Relaxed surfaces of Sc3TeSe5AgCu2 (P31m)

Miller indices refer to the conventional cell with roughly a = 6.9 Å, c = 6.6 Å. A slab's termination, or an adsorbate's site, needn't be the most stable one. Unless it was free, the lattice is the bulk crystal's, which may come from another functional.

A (11-22) slab (5 Ag, 10 Cu, 15 Sc, 25 Se and 5 Te atoms), relaxed in r2SCAN with the first 12 atoms held:
60
Lattice="9.542 0 0 0 12.0504 0 0 0 25.1436" pbc="T T F"
Te 3.46 0 12.211
Se 3.463 4.017 12.215
Se 3.463 8.034 12.215
Sc 5.347 2.097 12.453
Sc 5.347 9.953 12.453
Sc 5.235 6.025 12.559
Ag 8.64 6.025 12.647
Se 7.375 0 12.786
Cu 8.809 2.008 12.827
Cu 8.809 10.042 12.827
Se 7.219 3.893 12.932
Se 7.219 8.157 12.932
Te 8.407 0 7.271
Se 8.556 4.011 7.464
Se 8.556 8.04 7.464
Se 2.756 0 7.597
Sc 0.654 6.025 7.905
Sc 0.751 2.076 7.987
Se 2.691 3.937 7.955
Se 2.691 8.114 7.955
Sc 0.751 9.974 7.987
Cu 3.776 1.895 8.718
Cu 3.776 10.155 8.718
Te 5.869 6.025 9.705
Se 5.924 1.999 9.828
Ag 3.103 6.025 9.807
Se 5.924 10.051 9.828
Ag 1.956 0 10.04
Sc 7.715 0 10.027
Sc 7.809 3.974 9.999
Sc 7.809 8.076 9.999
Cu 2.194 3.475 10.248
Cu 2.194 8.575 10.248
Se 0.187 6.025 10.375
Se 0.191 2.071 10.564
Se 0.191 9.979 10.564
Se 0.987 2.004 14.482
Te 1.044 6.025 14.464
Se 0.987 10.046 14.482
Sc 2.91 3.911 14.877
Sc 2.91 8.14 14.877
Sc 2.744 0 14.958
Cu 6.299 3.981 15.222
Se 4.875 6.025 15.231
Cu 6.299 8.069 15.222
Se 4.804 2.002 15.262
Se 4.804 10.049 15.262
Ag 7.055 0 15.375
Se 7.959 4.036 16.945
Se 7.959 8.014 16.945
Cu 3.241 1.986 17.022
Sc 0.139 2.086 16.957
Sc 0.067 6.025 17.042
Sc 0.139 9.964 16.957
Cu 3.241 10.065 17.022
Ag 3.364 6.025 17.314
Se 2.141 0 17.633
Se 2.031 3.876 17.734
Se 2.031 8.175 17.734
Te 7.936 0 17.867

A (11-21) slab (4 Ag, 8 Cu, 12 Sc, 20 Se and 4 Te atoms), relaxed in r2SCAN with the first 24 atoms held:
48
Lattice="9.542 0 0 1.9329 9.3442 0 0 0 25.3672" pbc="T T F"
Ag 9.841 8.013 10.52
Cu 5.202 1.646 10.636
Cu 2.666 4.761 10.636
Se 4.997 4.069 11.058
Se 7.534 1.114 11.247
Se 2.617 7.152 11.247
Sc 7.893 3.723 11.396
Sc 5.245 6.976 11.396
Sc 0.888 0.723 11.532
Se 3.542 0.295 11.777
Se 1.006 3.409 11.777
Te 8.015 6.527 11.774
Ag 5.371 4.374 13.59
Cu 7.739 1.122 13.707
Cu 2.666 7.351 13.707
Se 0.528 0.43 14.129
Se 7.69 3.512 14.317
Se 4.997 6.819 14.317
Sc 3.424 0.083 14.466
Sc 0.775 3.336 14.466
Sc 7.893 6.428 14.602
Te 3.546 2.887 14.845
Se 10.548 5.999 14.847
Se 8.012 9.114 14.847
Se 9.568 7.792 7.887
Se 5.161 1.568 8.076
Se 2.581 4.736 8.076
Te 0.96 0.782 8.361
Cu 9.832 5.454 8.435
Cu 7.333 8.523 8.435
Sc 7.7 1.194 8.649
Sc 5.301 4.317 8.571
Sc 2.73 7.299 8.649
Se 7.988 3.923 8.659
Se 5.46 7.028 8.659
Ag 2.848 2.319 9.478
Cu 7.724 3.685 16.955
Cu 5.173 6.818 16.955
Se 10.119 3.097 17.228
Se 7.53 6.132 17.187
Se 5.083 9.282 17.228
Sc 10.446 5.78 17.45
Sc 7.777 9.058 17.45
Ag 0.527 0.429 17.635
Sc 3.476 2.831 17.586
Se 5.996 2.288 17.898
Se 3.455 5.408 17.898
Te 10.152 8.267 18.823

A (11-20) slab (3 Ag, 6 Cu, 9 Sc, 15 Se and 3 Te atoms), relaxed in r2SCAN with the first 12 atoms held:
36
Lattice="6.5304 0 0 0 12.0504 0 0 0 24.319" pbc="T T F"
Cu 2.635 2.008 10.929
Se 5.06 2.008 10.929
Ag 2.388 6.025 10.929
Te 5.055 6.025 10.929
Cu 2.635 10.042 10.929
Se 5.06 10.042 10.929
Sc 6.523 0 11.985
Sc 6.523 3.928 12.14
Sc 6.523 8.123 12.14
Se 1.623 2.132 13.176
Se 1.623 9.919 13.176
Se 1.623 6.025 13.39
Te 5.603 0 6.848
Se 5.19 4.023 7.418
Se 5.19 8.027 7.418
Sc 6.416 6.025 8.52
Sc 6.398 2.078 8.644
Sc 6.398 9.973 8.644
Ag 3.937 0 8.917
Cu 4.08 3.888 9.516
Cu 4.08 8.162 9.516
Se 1.616 3.883 9.589
Se 1.616 8.168 9.589
Se 1.531 0 9.785
Te 4.89 0 14.195
Se 4.978 4.021 14.31
Se 4.978 8.03 14.31
Cu 2.538 4.007 14.623
Cu 2.538 8.043 14.623
Ag 2.59 0 15.444
Sc 0.125 2.111 15.399
Sc 0.098 6.025 15.446
Sc 0.125 9.94 15.399
Se 1.319 4.03 16.661
Se 1.319 8.021 16.661
Se 0.652 0 16.957

A (0001) slab (8 Ag, 16 Cu, 24 Sc, 40 Se and 8 Te atoms), relaxed in r2SCAN with the first 24 atoms held:
96
Lattice="13.9146 0 0 -6.9573 12.0504 0 0 0 27.9608" pbc="T T F"
Se 2.462 0 12.969
Se 9.419 0 12.969
Se -1.231 2.132 12.969
Se 5.726 2.132 12.969
Se 2.248 3.893 12.969
Se 9.205 3.893 12.969
Se -1.017 6.025 12.969
Se 5.94 6.025 12.969
Se -4.709 8.157 12.969
Se 2.248 8.157 12.969
Se -1.231 9.919 12.969
Se 5.726 9.919 12.969
Ag 0 0 13.733
Ag 6.957 0 13.733
Ag -3.479 6.025 13.733
Ag 3.479 6.025 13.733
Cu 3.479 2.008 13.98
Cu 10.436 2.008 13.98
Cu 0 4.017 13.98
Cu 6.957 4.017 13.98
Cu 0 8.034 13.98
Cu 6.957 8.034 13.98
Cu -3.479 10.042 13.98
Cu 3.479 10.042 13.98
Cu 7.975 6.025 9.016
Cu 1.23 9.919 9.016
Te 6.95 0.02 9.615
Te -3.458 6.028 9.615
Te 3.48 6.027 9.66
Te 6.954 12.045 9.653
Se 3.477 2.015 9.908
Se 10.451 2.01 9.906
Se 0.006 4.019 9.908
Se 6.967 4.044 9.908
Se 6.964 8.005 9.91
Se 0.019 8.056 9.908
Se 3.45 10.034 9.91
Se -3.485 10.056 9.906
Sc 4.533 0.021 11.23
Sc 11.552 0.016 11.229
Sc 1.192 2.064 11.228
Sc 8.197 2.077 11.206
Sc -2.248 3.937 11.23
Sc 4.634 3.957 11.242
Sc 1.11 5.991 11.242
Sc -2.3 8.137 11.206
Sc 4.655 8.062 11.246
Sc -5.762 10.012 11.229
Sc 8.135 6.034 11.554
Sc 1.158 10.062 11.554
Te 0.033 0.057 16.441
Se 10.385 1.897 16.408
Se 6.992 4.126 16.37
Te 3.439 5.957 16.441
Se 0.077 8.119 16.37
Se 6.903 8.093 16.356
Se -3.549 9.942 16.408
Se 3.557 10.025 16.356
Te 6.967 0.025 16.484
Se 3.513 2.017 16.512
Se -0.01 4.051 16.512
Te -3.462 6.047 16.484
Sc 8.147 2.27 17.78
Sc 11.547 3.756 17.774
Sc 7.926 6.234 17.826
Sc -2.107 8.191 17.78
Sc 1.435 9.981 17.826
Sc -2.52 11.878 17.774
Sc 1.238 2.144 17.873
Sc 4.853 3.967 17.853
Sc 1.01 6.186 17.853
Sc 4.687 8.117 17.866
Sc 8.02 9.915 17.928
Sc 4.577 11.902 17.928
Se 5.746 9.953 19.444
Cu 3.591 1.933 19.54
Cu -0.122 4.076 19.54
Se 5.833 6.162 19.536
Se 2.42 8.133 19.536
Ag 7.141 0.135 19.617
Ag -3.454 6.252 19.617
Se 12.523 2.112 19.714
Se 9.342 3.876 19.685
Se -1.314 10.028 19.685
Se -4.433 11.902 19.714
Cu 10.164 1.711 19.755
Se 5.856 2.281 19.808
Cu 7.079 4.258 19.774
Ag 3.318 5.747 19.777
Se -0.953 6.212 19.808
Se 8.698 8.042 19.791
Cu 0.148 8.26 19.774
Cu -3.6 9.658 19.755
Se 2.616 11.554 19.791
Ag 0.035 0.06 20.004
Se 2.092 3.624 20.092

A (10-10) slab (4 Ag, 8 Cu, 12 Sc, 20 Se and 4 Te atoms), relaxed in r2SCAN:
48
Lattice="6.5304 0 0 0 13.9146 0 0 0 26.9504" pbc="T T F"
Te 5.412 13.874 6.991
Se 1.359 4.522 7.512
Sc 6.517 2.412 7.94
Ag 3.898 1.085 8.891
Cu 2.442 3.525 9.396
Se 1.579 8.013 9.403
Se 4.93 10.432 9.408
Se 1.429 1.092 9.642
Se 4.925 3.555 9.636
Sc 0.233 5.75 9.596
Sc 6.092 12.711 9.561
Cu 2.773 9.901 10.184
Sc 6.455 9.182 11.136
Se 1.446 11.635 11.231
Se 5.025 6.91 11.353
Cu 2.57 7.062 11.369
Sc 6.506 2.295 11.525
Se 1.6 4.66 11.456
Cu 2.537 13.8 11.527
Se 4.922 0.015 11.568
Se 1.467 0.906 13.475
Ag 2.398 3.253 13.475
Te 5.003 3.585 13.475
Sc 6.452 6.054 13.475
Se 1.635 7.984 13.475
Te 5.03 10.228 13.475
Ag 2.364 10.541 13.475
Sc 6.423 12.621 13.475
Se 4.922 0.015 15.382
Sc 6.506 2.295 15.426
Cu 2.537 13.8 15.424
Se 1.6 4.66 15.494
Se 5.025 6.91 15.597
Cu 2.57 7.062 15.582
Se 1.446 11.635 15.719
Sc 6.455 9.182 15.815
Cu 2.773 9.901 16.766
Se 1.429 1.092 17.308
Se 4.925 3.555 17.315
Sc 0.233 5.75 17.355
Sc 6.092 12.711 17.389
Se 1.579 8.013 17.547
Se 4.93 10.432 17.543
Cu 2.442 3.525 17.554
Ag 3.898 1.085 18.06
Sc 6.517 2.412 19.01
Se 1.359 4.522 19.438
Te 5.412 13.874 19.959
